Relaxed structures from a DFT study of an O vacancy near the interface of HfO2/SiO2 on Si(110)

They can include metastable forms and reference structures, such as a clean host or a free molecule. Learned potentials proposed many of the starting structures, and made any amorphous part.

A reaction's end (H6Hf34O129Si122), relaxed in HSE06:
291
Lattice="10.8885 0 0 0 11.549 0 -0.6497 0.8591 35.8661" pbc="T T T"
Si 2.415 5.861 0.195
Si 8.04 6.012 0.319
Si 1.192 7.917 0.334
Si 6.736 7.989 0.296
Si 2.564 9.87 0.26
Si 6.786 3.974 0.383
Si 7.925 10.055 0.367
Si 6.522 0.399 0.548
Si 2.611 2.148 0.5
Si 8.133 2.063 0.549
Si 1.258 0.236 0.584
Si 1.131 3.951 0.582
Si 3.946 5.974 2.106
Si 5.326 7.919 2.212
Si 3.909 9.812 2.24
Si 5.373 4.079 2.299
Si 9.364 5.993 2.305
Si 10.746 7.931 2.305
Si 9.353 9.869 2.296
Si 5.204 0.219 2.425
Si 3.953 2.191 2.409
Si 10.794 0.183 2.481
Si 9.465 2.111 2.452
Si 10.721 4.07 2.491
Si 2.615 6 4.141
Si 6.687 4.084 4.245
Si 8.034 6.009 4.236
Si 1.215 7.907 4.229
Si 6.642 7.906 4.186
Si 2.595 9.809 4.221
Si 8.018 9.821 4.236
Si 1.271 0.198 4.34
Si 6.666 0.199 4.264
Si 8.012 2.132 4.288
Si 2.565 2.171 4.299
Si 1.232 4.103 4.354
Si 5.314 4.076 6.148
Si 3.943 5.992 6.119
Si 5.309 7.905 6.121
Si 3.966 9.829 6.15
Si 5.31 0.215 6.171
Si 10.746 0.206 6.199
Si 3.963 2.15 6.181
Si 9.393 2.143 6.212
Si 9.386 6.003 6.164
Si 10.765 7.91 6.169
Si 9.381 9.825 6.171
Si 10.748 4.082 6.272
Si 1.255 0.208 8.07
Si 6.657 0.221 8.093
Si 2.602 2.143 8.097
Si 8.032 2.146 8.142
Si 6.666 4.066 8.071
Si 2.604 5.979 8.091
Si 8.017 5.999 8.067
Si 1.265 7.92 8.071
Si 6.636 7.906 8.053
Si 2.616 9.84 8.088
Si 8.004 9.826 8.097
Si 1.241 4.062 8.2
Si 9.469 6.011 9.912
Si -0.142 11.744 9.928
Si 3.906 2.157 10.05
Si 5.315 4.049 9.994
Si -0.092 7.934 9.975
Si 5.269 7.904 9.971
Si 9.4 9.83 9.998
Si 5.291 11.767 10.005
Si 9.445 2.135 10.054
Si 3.929 5.95 10.06
Si 3.928 9.845 10.064
Si -0.123 4.086 10.153
Si 6.898 4.051 11.738
Si 8.14 6.006 11.786
Si 6.763 7.886 11.762
Si 1.148 11.767 11.842
Si 2.385 2.211 11.895
Si 1.264 7.878 11.896
Si 6.729 11.75 11.851
Si 8.106 2.081 11.986
Si 2.567 5.951 12.035
Si 8.109 9.82 11.971
Si 2.534 9.858 12.011
Si 1.031 4.102 12.263
Si 3.965 2.348 13.532
Si 5.467 4.13 13.48
Si 5.206 0.407 13.578
Si 5.444 7.987 13.646
Si 4.154 9.892 13.743
Si 4.131 5.996 13.81
Si 9.254 6.015 13.832
Si -0.06 7.756 13.798
Si -0.164 11.839 13.767
Si 9.566 9.728 13.907
Si 9.138 1.97 14.147
Si 10.389 4.044 14.387
O 1.082 0.658 14.841
H 5.882 0.74 14.831
H 8.23 6.315 14.867
O 6.446 8.319 14.9
O 3.511 2.749 15.086
O 5.793 3.986 15.137
O 0.883 7.574 15.177
O 3.628 5.438 15.311
O 8.785 9.396 15.327
O 8.183 1.486 15.423
O 3.957 9.605 15.367
Si 4.29 4.003 15.825
Si 7.282 9.243 15.913
O 0.644 10.007 15.967
H 1.619 2.837 16.086
O 6.793 10.785 16.067
Si 1.266 11.466 16.248
Si 1.005 8.52 16.472
Si 7.546 0.571 16.625
H 1.788 3.087 16.764
O 2.765 11.314 16.808
Si 10.539 4.356 16.877
Si 3.485 9.863 16.867
O 9.164 5.185 17.238
O 2.461 8.624 17.167
O 7.137 8.512 17.327
O 0.439 0.598 17.415
O 4.208 3.836 17.405
O 6.466 1.387 17.535
O -0.066 8.16 17.598
O 8.695 11.608 17.642
O 10.361 2.947 17.684
O 0.779 5.17 17.742
O 4.519 9.909 18.111
Si 0.39 1.848 18.412
Si 8.545 5.704 18.613
O 6.956 5.886 18.627
O 1.857 2.287 18.966
O 8.943 7.293 18.989
Si 6.477 1.778 19.115
Hf 6.82 7.939 19.148
Si 10.434 7.98 19.133
O 7.239 3.163 19.325
Hf 3.634 3.696 19.29
Si 1.08 5.411 19.343
O 2.664 5.423 19.494
Hf 9.102 11.13 19.488
O 4.742 7.898 19.669
Si 4.2 9.475 19.661
O -0.26 1.162 19.766
O 4.981 2.012 19.774
O 0.501 6.875 19.804
O 10.332 9.392 19.931
O 7.688 9.61 19.884
O 7.247 0.604 19.976
O 8.913 4.993 20.023
O 2.709 9.806 20.122
O 0.441 4.277 20.307
O 4.935 4.85 20.468
Hf 6.924 4.57 20.684
O 5.204 10.105 20.756
O 6.694 6.748 21.003
Hf 1.561 1.497 21.058
O 2.966 2.957 21.089
Hf 4.533 6.702 21.469
O 9.006 11.259 21.525
Hf 6.895 10.749 21.603
Hf 10.059 4.637 21.831
O 3.125 12.046 21.798
Hf 4.548 2.098 21.954
O 6.33 3.094 22.044
O 3.093 7.985 22.02
O 0.692 11.202 21.96
O 9.535 7.445 22.058
Hf 2.462 10.017 22.129
Hf 9.975 9.429 22.21
O 8.052 5.025 22.467
O 7.789 9.204 22.611
O 5.632 12.013 22.608
O 9.406 2.88 22.66
O 0.975 2.18 22.811
O 3.391 5.587 22.758
Hf 7.745 7.116 22.795
O 0.516 5.535 22.859
O 0.932 8.773 22.908
O 5.616 7.407 23.115
Hf 10.108 0.882 23.215
Hf 1.754 6.959 23.404
O 3.719 2.904 23.699
Hf 7.542 2.91 23.717
O 3.752 10.026 23.759
O 8.2 0.977 23.854
O 9.79 10.498 23.877
O 5.953 4.695 24.435
Hf 3.988 4.845 24.507
Hf 4.842 8.5 24.622
O 6.251 10.127 24.608
Hf 4.941 11.684 24.556
Hf 1.884 2.306 24.719
O 8.327 6.684 24.732
O 6.023 1.877 24.785
O 3.31 7.098 24.802
O 0.173 1.159 24.989
O 3.107 0.787 25.241
O 2.066 4.286 25.248
O 0.667 6.776 25.31
Hf 8.254 10.524 25.377
O 7.921 3.515 25.619
Hf 7.125 5.44 25.999
O 5.847 7.087 25.992
O 9.644 9.169 25.957
Hf 9.785 7.302 26.094
O 8.887 12.002 26.443
O 3.88 5.411 26.641
O 4.482 9.223 26.585
O 5.223 11.802 26.618
Hf 6.423 2.343 26.726
Hf 1.741 5.683 26.785
O 1.584 2.055 26.868
Hf -0.114 12.072 27.028
O 7.336 9.865 27.056
O 4.395 2.56 27.204
O 8.568 6.129 27.314
Hf 3.231 0.803 27.393
O 6.215 4.268 27.398
O 1.718 10.833 27.36
Hf 4.448 7.33 27.456
O 0.132 4.681 27.558
O 2.434 7.546 27.587
Hf 5.694 10.21 27.9
O -0.128 7.413 27.952
Hf 1.109 9.04 28.264
Hf 4.383 4.185 28.419
O 6.832 1.615 28.488
O -0.441 1.764 28.458
O 2.445 4.557 28.454
O -0.505 10.455 28.478
Hf 1.021 3.051 28.683
O 5.334 8.503 28.924
Hf 9.757 5.678 28.968
O 4.891 6.062 29.027
O 4.266 11.436 28.997
O 2.616 1.837 29.25
O 8.25 4.622 29.72
O 8.048 11.292 29.672
Si 9.518 10.655 29.844
Si 7.308 1.155 29.948
O 0.186 4.346 30.124
O 1.736 8.952 30.069
O 4.659 3.299 30.327
O 9.247 9.195 30.379
Hf 4.09 1.141 30.571
O 8.325 2.193 30.623
O 9.718 6.754 30.628
Hf 5.357 7.23 30.628
O 6.015 0.91 30.876
O -0.467 11.512 30.867
O 7.218 7.587 31.03
Si 8.166 3.743 31.062
Si 8.782 7.915 31.215
O 3.985 8.396 31.371
Si 2.393 8.491 31.492
O 0.427 2.328 31.642
Si 0.048 3.909 31.696
Si 5.187 4.054 31.719
O 4.839 5.603 31.701
O 6.784 3.904 31.869
O 1.79 7.053 31.925
Si -0.218 0.912 32.132
O 9.384 4.088 32.097
O 3.295 11.791 32.121
O 1.098 4.67 32.656
O 2.001 9.527 32.653
O 4.437 3.134 32.845
O 8.989 8.31 32.77
O 9.296 1.126 32.952
Si 2.286 11.038 33.135
O 0.867 11.796 33.107
Si 1.29 6.199 33.19
O -0.175 6.617 33.691
Si 9.589 7.678 34.104
Si 8.989 1.165 34.53
Si 4.381 3.086 34.472
O 2.275 6.409 34.483
O 2.749 10.944 34.698
O 8.435 6.897 34.917
O 8.201 11.348 34.929
O 5.064 1.719 35.028
O 8.179 2.506 34.958
O 2.842 3.094 34.965
O 5.147 4.43 34.978
O -0.612 8.832 35.008
H 5.188 8.817 34.969
O -0.481 1.26 35.254
H -0.475 4.634 35.321

A reaction's end (H6Hf34O129Si122), relaxed in HSE06:
291
Lattice="10.8885 0 0 0 11.549 0 -0.6497 0.8591 35.8661" pbc="T T T"
Si 2.403 5.825 0.167
Si 6.709 7.926 0.243
Si 2.549 9.826 0.25
Si 6.763 3.918 0.344
Si 8.02 5.955 0.27
Si 1.179 7.875 0.329
Si 7.899 9.99 0.311
Si 2.585 2.092 0.445
Si 6.494 0.331 0.495
Si 8.098 2 0.506
Si 1.114 3.901 0.488
Si 1.23 0.182 0.555
Si 3.931 5.915 2.064
Si 5.308 7.856 2.165
Si 3.89 9.745 2.213
Si 9.329 9.802 2.24
Si 5.351 4.016 2.259
Si 9.338 5.93 2.256
Si 10.72 7.867 2.28
Si 10.765 0.117 2.441
Si 5.178 0.152 2.37
Si 9.439 2.045 2.396
Si 3.932 2.125 2.351
Si 10.693 4.003 2.385
Si 2.593 5.929 4.082
Si 6.621 7.835 4.138
Si 6.642 0.123 4.201
Si 2.542 2.098 4.236
Si 7.982 2.058 4.227
Si 1.21 4.03 4.231
Si 6.661 4.012 4.207
Si 8.006 5.936 4.188
Si 1.19 7.83 4.195
Si 2.566 9.732 4.179
Si 7.997 9.748 4.179
Si 1.251 0.124 4.286
Si 3.94 2.065 6.119
Si 9.369 2.058 6.137
Si 5.285 3.996 6.11
Si 10.72 3.999 6.12
Si 3.919 5.915 6.056
Si 9.359 5.92 6.111
Si 5.282 7.827 6.07
Si 10.74 7.823 6.129
Si 3.933 9.742 6.1
Si 9.366 9.741 6.109
Si 5.278 11.674 6.099
Si 10.726 11.672 6.136
Si 2.581 2.051 8.033
Si 1.223 3.973 8
Si 6.64 3.979 8.034
Si 2.583 5.894 8.018
Si 7.984 5.916 8.015
Si 1.223 7.823 8.041
Si 6.613 7.819 8.001
Si 2.585 9.734 8.039
Si 7.985 9.731 8.025
Si 1.234 11.662 8.003
Si 6.637 11.666 8.005
Si 7.992 2.049 8.055
Si 10.701 11.647 9.837
Si 10.708 3.99 9.859
Si 9.403 5.923 9.879
Si 5.275 7.793 9.941
Si 9.353 9.735 9.943
Si 5.261 11.646 9.899
Si 3.922 2.041 9.973
Si 9.396 2.035 9.951
Si 5.314 3.952 9.979
Si 3.924 5.857 9.98
Si -0.137 7.838 9.956
Si 3.913 9.723 10.001
Si 1.128 11.645 11.722
Si 2.404 2.067 11.79
Si 6.855 3.942 11.787
Si 1.064 3.96 11.804
Si 8.144 5.888 11.83
Si 6.726 7.766 11.792
Si 6.637 11.664 11.771
Si 8.059 1.944 11.896
Si 2.544 5.86 11.917
Si 1.239 7.788 11.877
Si 8.023 9.732 11.899
Si 2.523 9.759 11.94
Si 5.148 0.378 13.54
Si 5.373 4.045 13.518
Si 3.83 2.296 13.586
Si 10.572 3.711 13.719
Si 5.384 7.955 13.683
Si 4.094 9.871 13.719
Si -0.153 11.59 13.655
Si 9.442 5.779 13.799
Si 4.057 5.941 13.757
Si -0.071 7.687 13.81
Si 9.467 9.575 13.807
Si 9.184 1.761 13.977
H 0.802 3.561 14.673
O 1.166 11.811 14.665
H 5.937 0.591 14.754
H 8.477 5.85 14.931
O 6.326 8.319 14.983
O 3.307 2.721 15.129
O 5.623 3.929 15.191
O 3.471 5.414 15.24
O 0.784 7.806 15.242
O 8.266 1.462 15.346
O 8.725 9.287 15.257
O 3.85 9.702 15.351
Si 4.098 3.998 15.831
Si 7.258 9.226 15.942
H 0.382 4.697 15.987
O 6.875 10.801 16.125
Si 1.211 11.546 16.245
O 0.381 10.171 16.448
Si 7.642 0.611 16.61
Si 0.891 8.643 16.611
Si 3.427 9.925 16.871
O 2.673 11.359 16.888
O 0.524 1.202 17.012
O 2.403 8.7 17.179
O 4.014 3.951 17.426
Si -0.044 4.695 17.362
O 7.181 8.513 17.375
O 6.576 1.476 17.507
O 9.454 5.514 17.485
O 8.812 11.705 17.636
O -0.028 8.047 17.773
O 10.498 3.268 18.03
O 4.497 9.956 18.084
O 1.143 5.383 18.212
Si 0.508 1.995 18.395
O 7.073 5.963 18.704
Si 8.657 5.851 18.813
O 1.955 2.37 19.025
Si 6.531 1.882 19.088
Hf 6.854 8.017 19.223
O 7.316 3.247 19.345
O 8.992 7.419 19.274
Si 10.497 8.081 19.323
Hf 3.656 3.786 19.361
Hf 9.13 11.219 19.504
O -0.098 1.095 19.636
O 5.016 2.139 19.724
O 4.775 7.979 19.69
Si 4.223 9.552 19.652
Si 1.292 5.67 19.805
O 7.732 9.712 19.88
O 7.276 0.7 19.963
O 2.881 5.694 20.012
O 10.388 9.536 20.014
O 0.601 7.107 20.14
O 9.007 5.052 20.172
O 2.74 9.863 20.153
O 5.033 4.824 20.511
O 0.599 4.47 20.614
O 5.255 10.217 20.696
Hf 6.997 4.607 20.76
Hf 1.607 1.529 21.089
O 3.009 3.013 21.136
O 6.68 6.781 21.051
Hf 4.458 6.688 21.425
O 9.033 11.371 21.549
Hf 6.918 10.845 21.598
O 3.172 0.547 21.802
Hf 4.592 2.161 21.991
Hf 10.08 4.758 22.025
O 0.719 11.274 22.009
O 6.394 3.11 22.081
O 3.087 8.035 22.06
O 9.533 7.517 22.17
Hf 2.482 10.062 22.163
Hf 9.982 9.505 22.265
O 8.046 5.096 22.577
O 7.772 9.283 22.592
O 5.653 12.063 22.644
O 1.014 2.221 22.844
O 9.45 2.968 22.771
O 3.396 5.647 22.841
Hf 7.704 7.194 22.851
O 0.944 8.862 22.979
O 0.513 5.639 23.079
O 5.596 7.457 23.143
Hf 10.129 0.951 23.264
Hf 1.785 7.065 23.504
O 3.76 2.942 23.731
Hf 7.564 2.972 23.79
O 3.783 10.081 23.778
O 8.224 1.047 23.904
O 9.778 10.563 23.917
O 5.973 4.722 24.488
Hf 4.009 4.887 24.561
Hf 4.966 11.733 24.599
Hf 4.872 8.551 24.65
O 6.277 10.178 24.665
O 6.049 1.921 24.837
Hf 1.909 2.345 24.758
O 8.318 6.772 24.788
O 3.327 7.182 24.881
O 0.197 1.205 25.031
O 3.129 0.829 25.277
O 2.089 4.321 25.295
O 0.69 6.872 25.41
Hf 8.266 10.587 25.443
O 7.946 3.57 25.689
Hf 7.138 5.495 26.049
O 5.857 7.134 26.03
O 9.677 9.247 26.008
Hf 9.788 7.375 26.148
O 8.896 12.073 26.494
O 4.496 9.278 26.628
O 3.89 5.458 26.677
O 5.239 11.848 26.661
Hf 6.442 2.39 26.778
Hf 1.749 5.72 26.832
O 1.601 2.096 26.907
O 7.358 9.911 27.115
Hf -0.096 12.115 27.069
O 4.407 2.608 27.23
Hf 3.25 0.846 27.436
O 6.229 4.317 27.446
O 8.577 6.178 27.358
O 1.734 10.882 27.395
Hf 4.449 7.385 27.485
O 0.141 4.719 27.594
O 2.437 7.581 27.636
Hf 5.705 10.254 27.946
O -0.139 7.466 28.013
Hf 1.117 9.081 28.286
Hf 4.394 4.232 28.447
O 6.833 1.644 28.533
O -0.42 1.798 28.504
O 2.454 4.602 28.5
O -0.5 10.491 28.492
Hf 1.039 3.088 28.72
Hf 9.766 5.714 29.004
O 5.336 8.547 28.964
O 4.284 11.482 29.04
O 4.893 6.109 29.053
O 2.635 1.88 29.291
O 8.066 11.332 29.715
O 8.252 4.666 29.762
Si 9.531 10.679 29.863
Si 7.319 1.19 29.992
O 1.752 8.998 30.086
O 0.183 4.371 30.152
O 4.699 3.334 30.327
O 9.243 9.216 30.382
Hf 4.108 1.182 30.618
O 8.335 2.236 30.652
O 9.732 6.781 30.668
Hf 5.357 7.26 30.659
O 6.032 0.942 30.926
O -0.42 11.511 30.875
O 7.222 7.604 31.039
Si 8.173 3.782 31.1
Si 8.783 7.942 31.228
O 3.992 8.431 31.408
Si 2.398 8.515 31.502
O 0.429 2.342 31.657
Si 0.051 3.922 31.719
Si 5.199 4.077 31.73
O 4.84 5.622 31.728
O 6.793 3.937 31.914
O 1.803 7.063 31.901
Si -0.198 0.917 32.139
O 9.395 4.112 32.137
O 3.309 11.786 32.141
O 1.118 4.679 32.662
O 1.976 9.533 32.668
O 4.427 3.104 32.803
O 8.976 8.341 32.783
O 9.294 1.096 32.926
Si 2.292 11.039 33.148
O 0.887 11.824 33.129
Si 1.303 6.215 33.169
O -0.163 6.641 33.663
Si 9.579 7.669 34.095
Si 4.359 3.029 34.432
Si 8.955 1.112 34.495
O 2.29 6.419 34.459
O 2.759 10.919 34.708
O 8.14 2.453 34.912
O 2.817 3.022 34.91
O 5.115 4.375 34.947
O 8.432 6.846 34.881
H 5.157 8.753 34.919
O 8.162 11.292 34.867
O 5.045 1.66 34.972
O 10.245 8.812 35.024
O -0.53 1.196 35.247
H -0.458 4.588 35.2

A reaction's end (H4Hf34O129Si122), relaxed in HSE06:
289
Lattice="10.8885 0 0 0 11.549 0 -0.6497 0.8591 35.8661" pbc="T T T"
Si 2.399 5.866 0.207
Si 8.025 6.019 0.325
Si 1.177 7.923 0.343
Si 6.719 7.995 0.305
Si 2.551 9.876 0.268
Si 6.771 3.981 0.392
Si 7.908 10.061 0.377
Si 2.597 2.155 0.506
Si 1.244 0.241 0.594
Si 6.506 0.406 0.561
Si 8.117 2.069 0.558
Si 1.113 3.956 0.592
Si 3.927 5.981 2.118
Si 5.307 7.926 2.221
Si 5.356 4.086 2.309
Si 9.345 6 2.315
Si 10.727 7.939 2.313
Si 3.891 9.82 2.252
Si 9.333 9.877 2.307
Si 5.185 0.226 2.438
Si 3.934 2.198 2.419
Si 10.776 0.191 2.49
Si 9.445 2.118 2.464
Si 10.701 4.076 2.5
Si 2.592 6.008 4.152
Si 8.011 6.017 4.246
Si 1.192 7.916 4.24
Si 6.619 7.914 4.197
Si 2.573 9.817 4.232
Si 7.996 9.83 4.249
Si 6.642 0.206 4.283
Si 7.989 2.139 4.3
Si 2.544 2.179 4.31
Si 6.664 4.093 4.259
Si 1.249 0.206 4.352
Si 1.21 4.11 4.363
Si 3.915 6.002 6.132
Si 5.282 7.915 6.129
Si 5.283 0.223 6.191
Si 10.722 0.215 6.212
Si 3.936 2.158 6.195
Si 9.368 2.152 6.224
Si 5.287 4.085 6.162
Si 9.361 6.011 6.177
Si 10.739 7.92 6.18
Si 3.938 9.838 6.165
Si 9.356 9.835 6.185
Si 10.724 4.09 6.281
Si 1.224 0.218 8.088
Si 6.629 0.232 8.117
Si 2.574 2.152 8.113
Si 6.638 4.074 8.085
Si 2.573 5.991 8.103
Si 7.987 6.008 8.078
Si 1.229 7.931 8.088
Si 6.609 7.917 8.059
Si 2.585 9.849 8.105
Si 7.976 9.838 8.11
Si 8.005 2.155 8.155
Si 1.213 4.071 8.209
Si 9.428 6.015 9.93
Si -0.177 11.755 9.946
Si 5.284 4.059 10.008
Si -0.138 7.945 9.99
Si 5.246 7.916 9.977
Si 9.358 9.848 10.02
Si 5.264 11.779 10.035
Si 9.409 2.147 10.072
Si 3.878 2.165 10.067
Si 3.905 5.963 10.066
Si 3.902 9.856 10.079
Si -0.156 4.097 10.157
Si 6.835 4.058 11.778
Si 8.103 6.002 11.812
Si 6.751 7.895 11.758
Si 2.343 2.215 11.896
Si 1.238 7.887 11.895
Si 1.115 11.77 11.861
Si 6.669 11.777 11.912
Si 8.064 2.101 12.004
Si 2.548 5.968 12.038
Si 8.07 9.845 12
Si 2.508 9.864 12.024
Si 1.012 4.119 12.252
Si 5.377 4.115 13.512
Si 5.128 0.446 13.648
Si 3.836 2.368 13.608
Si 5.443 8.001 13.638
Si 4.101 6.029 13.824
Si 9.246 6.016 13.845
Si -0.076 7.761 13.799
Si 4.138 9.892 13.75
Si -0.195 11.863 13.787
Si 9.558 9.74 13.918
Si 9.121 2.003 14.147
Si 10.422 4.058 14.367
O 1.014 0.724 14.888
H 5.801 0.745 14.912
H 8.238 6.298 14.901
O 6.469 8.34 14.871
O 3.309 2.832 15.131
O 5.681 3.961 15.17
O 0.875 7.555 15.172
O 3.578 5.506 15.331
O 8.802 9.399 15.35
O 8.162 1.521 15.422
O 3.977 9.519 15.365
Si 4.175 4.046 15.847
Si 7.289 9.249 15.91
O 0.694 10 15.888
O 6.812 10.794 16.071
Si 1.29 11.456 16.233
Si 1.012 8.522 16.449
Si 7.549 0.591 16.623
O 2.82 11.313 16.71
Si -0.237 4.363 16.843
Si 3.498 9.847 16.849
O 2.451 8.634 17.179
O 9.256 5.123 17.274
O 7.129 8.502 17.315
O 4.141 3.875 17.424
O 0.523 0.469 17.509
O 6.462 1.39 17.54
O -0.305 2.886 17.527
O -0.079 8.207 17.571
O 8.716 11.652 17.634
O 0.883 5.173 17.721
O 4.52 9.911 18.1
Si 0.48 1.8 18.403
Si 8.592 5.683 18.613
O 7.003 5.869 18.609
O 1.934 2.244 18.972
O 8.975 7.281 18.974
Si 6.495 1.78 19.118
Hf 6.854 7.925 19.139
Si 10.454 7.996 19.11
O 7.273 3.157 19.324
Hf 3.646 3.692 19.314
Si 1.131 5.431 19.333
Hf 9.13 11.145 19.474
O 2.708 5.445 19.55
O 4.775 7.898 19.663
Si 4.222 9.471 19.651
O -0.239 1.203 19.764
O 5.004 2.023 19.786
O 0.539 6.897 19.762
O 10.351 9.4 19.921
O 7.716 9.612 19.854
O 7.269 0.604 19.97
O 8.941 4.987 20.035
O 2.733 9.799 20.124
O 0.468 4.29 20.271
O 4.969 4.837 20.478
Hf 6.955 4.56 20.69
O 5.227 10.112 20.738
O 6.72 6.733 20.993
Hf 1.591 1.486 21.069
O 2.983 2.955 21.116
Hf 4.551 6.689 21.458
O 9.031 11.261 21.513
Hf 6.917 10.745 21.585
Hf 10.092 4.615 21.819
O 3.154 12.038 21.809
Hf 4.574 2.094 21.968
O 6.36 3.085 22.049
O 9.559 7.445 22.047
O 3.114 7.976 22.017
O 0.716 11.198 21.956
Hf 2.487 10.006 22.129
Hf 9.996 9.425 22.195
O 8.089 5.018 22.47
O 9.429 2.862 22.65
O 7.805 9.196 22.582
O 5.661 12.004 22.61
O 0.996 2.175 22.818
O 0.541 5.529 22.842
O 3.413 5.582 22.759
Hf 7.771 7.11 22.785
O 0.953 8.769 22.902
O 5.638 7.4 23.104
Hf 10.131 0.871 23.217
Hf 1.776 6.954 23.399
O 3.741 2.899 23.71
Hf 7.571 2.901 23.72
O 3.781 10.017 23.757
O 8.229 0.972 23.868
O 9.799 10.483 23.867
O 5.971 4.694 24.433
Hf 4.006 4.842 24.51
Hf 4.87 8.488 24.617
O 6.28 10.117 24.611
Hf 4.969 11.671 24.559
Hf 1.906 2.297 24.726
O 8.343 6.698 24.729
O 6.044 1.872 24.782
O 3.331 7.097 24.799
O 0.196 1.142 24.991
O 3.132 0.777 25.245
O 2.081 4.28 25.25
O 0.682 6.768 25.306
Hf 8.281 10.519 25.385
O 7.94 3.514 25.62
Hf 7.144 5.44 25.994
O 5.862 7.081 25.991
O 9.687 9.178 25.97
Hf 9.805 7.306 26.092
O 8.905 11.998 26.453
O 3.891 5.41 26.642
O 4.504 9.221 26.582
O 5.253 11.801 26.621
Hf 6.437 2.343 26.725
Hf 1.752 5.678 26.787
O 1.601 2.047 26.871
Hf -0.095 12.065 27.034
O 7.359 9.846 27.057
O 4.408 2.558 27.202
O 8.587 6.127 27.308
Hf 3.251 0.797 27.396
O 6.226 4.272 27.39
O 1.734 10.828 27.365
Hf 4.46 7.329 27.454
O 0.146 4.672 27.561
O 2.447 7.544 27.586
Hf 5.716 10.202 27.9
O -0.109 7.403 27.951
Hf 1.12 9.036 28.266
Hf 4.398 4.183 28.42
O 6.841 1.638 28.495
O -0.423 1.758 28.463
O 2.459 4.552 28.455
O -0.49 10.452 28.489
Hf 1.035 3.047 28.687
O 5.343 8.501 28.927
Hf 9.769 5.674 28.967
O 4.901 6.06 29.026
O 4.285 11.431 28.998
O 2.629 1.829 29.251
O 8.258 4.621 29.719
O 8.053 11.299 29.657
Si 9.519 10.655 29.847
Si 7.316 1.161 29.95
O 0.196 4.342 30.128
O 1.739 8.946 30.074
O 4.662 3.294 30.331
O 9.23 9.197 30.378
Hf 4.099 1.135 30.575
O 8.333 2.195 30.631
O 9.725 6.758 30.622
Hf 5.358 7.227 30.631
O 6.025 0.91 30.879
O -0.475 11.51 30.879
O 7.219 7.573 31.035
Si 8.17 3.746 31.065
Si 8.782 7.911 31.214
O 3.986 8.391 31.375
Si 2.394 8.49 31.499
O 0.423 2.327 31.652
Si 0.05 3.909 31.702
Si 5.187 4.051 31.722
O 4.837 5.6 31.701
O 6.786 3.906 31.868
O 1.786 7.056 31.938
Si -0.225 0.912 32.142
O 9.386 4.096 32.099
O 3.295 11.795 32.128
O 1.097 4.672 32.664
O 2.004 9.531 32.657
O 8.991 8.308 32.769
O 4.437 3.137 32.853
O 9.289 1.127 32.962
Si 2.284 11.042 33.142
O 0.862 11.796 33.114
Si 1.283 6.201 33.201
O -0.184 6.615 33.701
Si 9.581 7.679 34.109
Si 8.976 1.169 34.539
Si 4.369 3.092 34.48
O 2.264 6.413 34.497
O 2.74 10.948 34.708
O 8.421 6.905 34.922
O 8.186 11.354 34.939
O 5.047 1.725 35.04
O 8.165 2.51 34.968
O 2.829 3.102 34.971
O 5.133 4.437 34.987
O -0.622 8.835 35.012
H 5.172 8.824 34.977
O -0.494 1.262 35.264
H -0.492 4.639 35.33
